Relaxed crystal structures

SrMg2P2 (P-3m1), relaxed in HSE06:
{"group": "P-3m1", "cell": {"a": 4.294, "c": 7.241}, "sites": [["Sr", "1a", 0, 0, 0], ["Mg", "2d", "1/3", "2/3", 0.371], ["P", "2d", "1/3", "2/3", 0.7348]]}

SrCd2P2 (P-3m1), relaxed in HSE06:
{"group": "P-3m1", "cell": {"a": 4.355, "c": 7.301}, "sites": [["Sr", "1a", 0, 0, 0], ["Cd", "2d", "1/3", "2/3", 0.3652], ["P", "2d", "1/3", "2/3", 0.7457]]}
